Relaxed structures: Cu2BiO4

In Cu2BiO4, one Bi atom in 4 was replaced by Sn, Te or Pb. All runs used one cell of 28 atoms, in which the atoms and the lattice relaxed.

Cu2BiO4 (C2/c), spin-polarized, relaxed in r2SCAN:
{"group": "C2/c", "cell": {"a": 8.171, "b": 9.696, "c": 5.778, "beta": 134.99}, "sites": [["Bi", "4e", 0, 0.375, 0.75], ["Cu", "4a", 0, 0, 0], ["Cu", "4d", 0.25, 0.25, 0.5], ["O", "8f", 0.1424, 0.1747, 0.1129], ["O", "8f", 0.2205, 0.4247, 0.328]]}

Cu2BiO4 (started in C2/c), spin-polarized, relaxed in PBEsol (doubtful):
{"group": "I4_1/a", "origin": 2, "cell": {"a": 5.763, "c": 9.685}, "sites": [["Bi", "4b", 0, 0.25, 0.625], ["Cu", "8c", 0, 0, 0], ["O", "16f", 0.1441, 0.4705, 0.8257]]}

Cu2BiO4 (C2/c), spin-polarized, relaxed in r2SCAN+rVV10:
{"group": "C2/c", "cell": {"a": 8.128, "b": 9.685, "c": 5.748, "beta": 134.99}, "sites": [["Bi", "4e", 0, 0.375, 0.75], ["Cu", "4a", 0, 0, 0], ["Cu", "4d", 0.25, 0.25, 0.5], ["O", "8f", 0.1411, 0.175, 0.1109], ["O", "8f", 0.2197, 0.425, 0.3284]]}

Sn substituting for Bi in Cu2BiO4 (C2/c), 1 in 4, spin-polarized, relaxed in r2SCAN:
{"group": "C2", "cell": {"a": 8.067, "b": 9.687, "c": 8.007, "beta": 90.56}, "sites": [["Bi", "2a", 0, 0.5021, 0], ["Bi", "4c", 0.2435, 0.2506, 0.2519], ["Cu", "4c", 0.1217, 0.8729, 0.1305], ["Cu", "4c", 0.1231, 0.6265, 0.3802], ["Cu", "4c", 0.1243, 0.1235, 0.8586], ["Cu", "4c", 0.138, 0.377, 0.616], ["O", "4c", 0.0242, 0.6985, 0.1836], ["O", "4c", 0.0461, 0.1958, 0.66], ["O", "4c", 0.0614, 0.4501, 0.2987], ["O", "4c", 0.0643, 0.9556, 0.7565], ["O", "4c", 0.1635, 0.8068, 0.4721], ["O", "4c", 0.1783, 0.2949, 0.9477], ["O", "4c", 0.2055, 0.046, 0.0541], ["O", "4c", 0.2471, 0.5508, 0.5674], ["Sn", "2b", 0, 0, 0.5]]}

Sn substituting for Bi in Cu2BiO4 (C2/c), 1 in 4, spin-polarized, relaxed in PBEsol (doubtful):
{"group": "C2", "cell": {"a": 8.006, "b": 9.671, "c": 8.041, "beta": 90.28}, "sites": [["Bi", "2a", 0, 0.5009, 0], ["Bi", "4c", 0.2435, 0.25, 0.2505], ["Cu", "4c", 0.1226, 0.8743, 0.1316], ["Cu", "4c", 0.1239, 0.6259, 0.3787], ["Cu", "4c", 0.1241, 0.1242, 0.8615], ["Cu", "4c", 0.137, 0.3756, 0.6157], ["O", "4c", 0.0297, 0.6997, 0.1834], ["O", "4c", 0.0446, 0.1972, 0.6612], ["O", "4c", 0.0593, 0.4505, 0.296], ["O", "4c", 0.0638, 0.954, 0.7569], ["O", "4c", 0.1648, 0.8052, 0.4713], ["O", "4c", 0.1812, 0.2974, 0.9541], ["O", "4c", 0.2043, 0.0468, 0.0596], ["O", "4c", 0.2434, 0.5489, 0.5651], ["Sn", "2b", 0, 0.9997, 0.5]]}

Sn substituting for Bi in Cu2BiO4 (C2/c), 1 in 4, spin-polarized, relaxed in HSE06:
{"group": "C2", "cell": {"a": 8.174, "b": 9.668, "c": 7.922, "beta": 90.84}, "sites": [["Bi", "2a", 0, 0.5036, 0], ["Bi", "4c", 0.2441, 0.2515, 0.2545], ["Cu", "4c", 0.1217, 0.8714, 0.1311], ["Cu", "4c", 0.1229, 0.1223, 0.8568], ["Cu", "4c", 0.1242, 0.6275, 0.3809], ["Cu", "4c", 0.1361, 0.3786, 0.6172], ["O", "4c", 0.0194, 0.6966, 0.1858], ["O", "4c", 0.0412, 0.1934, 0.6615], ["O", "4c", 0.0647, 0.9561, 0.7572], ["O", "4c", 0.0668, 0.4507, 0.3015], ["O", "4c", 0.1639, 0.807, 0.4712], ["O", "4c", 0.1758, 0.2921, 0.9396], ["O", "4c", 0.2087, 0.0457, 0.0491], ["O", "4c", 0.2499, 0.5538, 0.5669], ["Sn", "2b", 0, 0.0031, 0.5]]}

Te substituting for Bi in Cu2BiO4 (C2/c), 1 in 4, spin-polarized, relaxed in r2SCAN:
{"group": "C2", "cell": {"a": 7.997, "b": 9.784, "c": 8.217, "beta": 90.78}, "sites": [["Bi", "2b", 0, 0.997, 0.5], ["Bi", "4c", 0.2357, 0.2576, 0.2559], ["Cu", "4c", 0.118, 0.6278, 0.3747], ["Cu", "4c", 0.119, 0.8744, 0.1275], ["Cu", "4c", 0.1304, 0.3752, 0.6308], ["Cu", "4c", 0.1349, 0.1184, 0.8746], ["O", "4c", 0.0277, 0.8019, 0.3238], ["O", "4c", 0.0603, 0.2903, 0.822], ["O", "4c", 0.0603, 0.0515, 0.2111], ["O", "4c", 0.0665, 0.5493, 0.7401], ["O", "4c", 0.1602, 0.6857, 0.0415], ["O", "4c", 0.1899, 0.2035, 0.527], ["O", "4c", 0.2036, 0.4542, 0.4314], ["O", "4c", 0.2174, 0.9484, 0.9346], ["Te", "2a", 0, 0.5265, 0]]}

Te substituting for Bi in Cu2BiO4 (C2/c), 1 in 4, spin-polarized, relaxed in PBEsol (doubtful):
{"group": "C2", "cell": {"a": 8.042, "b": 9.715, "c": 8.114, "beta": 90.11}, "sites": [["Bi", "2b", 0, 0.9985, 0.5], ["Bi", "4c", 0.2393, 0.2539, 0.2523], ["Cu", "4c", 0.1212, 0.8732, 0.1249], ["Cu", "4c", 0.1213, 0.6274, 0.3738], ["Cu", "4c", 0.1268, 0.3757, 0.633], ["Cu", "4c", 0.1334, 0.1211, 0.8783], ["O", "4c", 0.0296, 0.8012, 0.3203], ["O", "4c", 0.0488, 0.2964, 0.8271], ["O", "4c", 0.0632, 0.0496, 0.2076], ["O", "4c", 0.0642, 0.5475, 0.7348], ["O", "4c", 0.1636, 0.6905, 0.0356], ["O", "4c", 0.1848, 0.2041, 0.5369], ["O", "4c", 0.2058, 0.4541, 0.4365], ["O", "4c", 0.228, 0.9484, 0.9361], ["Te", "2a", 0, 0.5154, 0]]}

Te substituting for Bi in Cu2BiO4 (C2/c), 1 in 4, spin-polarized, relaxed in HSE06:
{"group": "C2", "cell": {"a": 7.955, "b": 9.775, "c": 8.29, "beta": 90.9}, "sites": [["Bi", "2b", 0, 0.9965, 0.5], ["Bi", "4c", 0.2375, 0.2575, 0.2593], ["Cu", "4c", 0.1169, 0.6274, 0.3737], ["Cu", "4c", 0.1172, 0.876, 0.1288], ["Cu", "4c", 0.1311, 0.3739, 0.6297], ["Cu", "4c", 0.1362, 0.1183, 0.874], ["O", "4c", 0.0262, 0.803, 0.325], ["O", "4c", 0.0566, 0.0538, 0.2137], ["O", "4c", 0.0662, 0.2886, 0.822], ["O", "4c", 0.0671, 0.55, 0.7457], ["O", "4c", 0.159, 0.6839, 0.0436], ["O", "4c", 0.1918, 0.2023, 0.5217], ["O", "4c", 0.2019, 0.4531, 0.4304], ["O", "4c", 0.2129, 0.9497, 0.9345], ["Te", "2a", 0, 0.5283, 0]]}

Pb substituting for Bi in Cu2BiO4 (C2/c), 1 in 4, spin-polarized, relaxed in r2SCAN (doubtful: two programs disagree under PBEsol):
{"group": "C2", "cell": {"a": 8.243, "b": 9.643, "c": 8.241, "beta": 90.3}, "sites": [["Bi", "2a", 0, 0.5026, 0], ["Bi", "4c", 0.2466, 0.7501, 0.7487], ["Cu", "4c", 0.1168, 0.3728, 0.632], ["Cu", "4c", 0.1251, 0.1274, 0.8818], ["Cu", "4c", 0.1261, 0.8773, 0.1215], ["Cu", "4c", 0.1288, 0.6224, 0.3749], ["O", "4c", 0.0323, 0.2015, 0.6957], ["O", "4c", 0.0461, 0.7017, 0.1832], ["O", "4c", 0.0715, 0.4492, 0.284], ["O", "4c", 0.0726, 0.9505, 0.8084], ["O", "4c", 0.1798, 0.302, 0.9629], ["O", "4c", 0.1938, 0.5471, 0.574], ["O", "4c", 0.2004, 0.7935, 0.4581], ["O", "4c", 0.2152, 0.0544, 0.07], ["Pb", "2b", 0, 0.9977, 0.5]]}

Pb substituting for Bi in Cu2BiO4 (C2/c), 1 in 4, spin-polarized, relaxed in PBEsol (doubtful):
{"group": "C2", "cell": {"a": 8.196, "b": 9.643, "c": 8.206, "beta": 90.2}, "sites": [["Bi", "2a", 0, 0.5008, 0], ["Bi", "4c", 0.247, 0.7499, 0.7474], ["Cu", "4c", 0.118, 0.3744, 0.6296], ["Cu", "4c", 0.1236, 0.1258, 0.8802], ["Cu", "4c", 0.127, 0.8759, 0.1223], ["Cu", "4c", 0.1287, 0.6239, 0.3744], ["O", "4c", 0.0328, 0.202, 0.6929], ["O", "4c", 0.0452, 0.7011, 0.1823], ["O", "4c", 0.0686, 0.9489, 0.8033], ["O", "4c", 0.0725, 0.4505, 0.2848], ["O", "4c", 0.1813, 0.3008, 0.9637], ["O", "4c", 0.195, 0.7958, 0.4584], ["O", "4c", 0.1971, 0.5497, 0.5716], ["O", "4c", 0.2145, 0.0513, 0.07], ["Pb", "2b", 0, 0.9991, 0.5]]}

Pb substituting for Bi in Cu2BiO4 (C2/c), 1 in 4, spin-polarized, relaxed in r2SCAN+rVV10 (doubtful):
{"group": "C2", "cell": {"a": 8.245, "b": 9.643, "c": 8.132, "beta": 90.42}, "sites": [["Bi", "2a", 0, 0.5016, 0], ["Bi", "4c", 0.2466, 0.7504, 0.7508], ["Cu", "4c", 0.1212, 0.3731, 0.6303], ["Cu", "4c", 0.1243, 0.8772, 0.1225], ["Cu", "4c", 0.1258, 0.6224, 0.3737], ["Cu", "4c", 0.1271, 0.1271, 0.8817], ["O", "4c", 0.0362, 0.201, 0.6938], ["O", "4c", 0.0392, 0.6987, 0.183], ["O", "4c", 0.0705, 0.4493, 0.2895], ["O", "4c", 0.0771, 0.9511, 0.8073], ["O", "4c", 0.1799, 0.3002, 0.9637], ["O", "4c", 0.1896, 0.7952, 0.4512], ["O", "4c", 0.1983, 0.5493, 0.5707], ["O", "4c", 0.2179, 0.0551, 0.0713], ["Pb", "2b", 0, 0.9984, 0.5]]}

Pb substituting for Bi in Cu2BiO4 (C2/c), 1 in 4, spin-polarized, relaxed in HSE06 (doubtful):
{"group": "C2", "cell": {"a": 8.348, "b": 9.607, "c": 8.209, "beta": 90.25}, "sites": [["Bi", "2a", 0, 0.5054, 0], ["Bi", "4c", 0.2462, 0.752, 0.7549], ["Cu", "4c", 0.1213, 0.878, 0.1211], ["Cu", "4c", 0.1221, 0.3713, 0.6333], ["Cu", "4c", 0.1228, 0.6213, 0.3731], ["Cu", "4c", 0.1315, 0.1288, 0.8844], ["O", "4c", 0.0334, 0.6985, 0.1829], ["O", "4c", 0.0395, 0.2023, 0.701], ["O", "4c", 0.0629, 0.4473, 0.2877], ["O", "4c", 0.0825, 0.9539, 0.8105], ["O", "4c", 0.1824, 0.2998, 0.9658], ["O", "4c", 0.1952, 0.5442, 0.569], ["O", "4c", 0.1956, 0.7932, 0.4514], ["O", "4c", 0.2198, 0.0574, 0.0696], ["Pb", "2b", 0, 0.9987, 0.5]]}
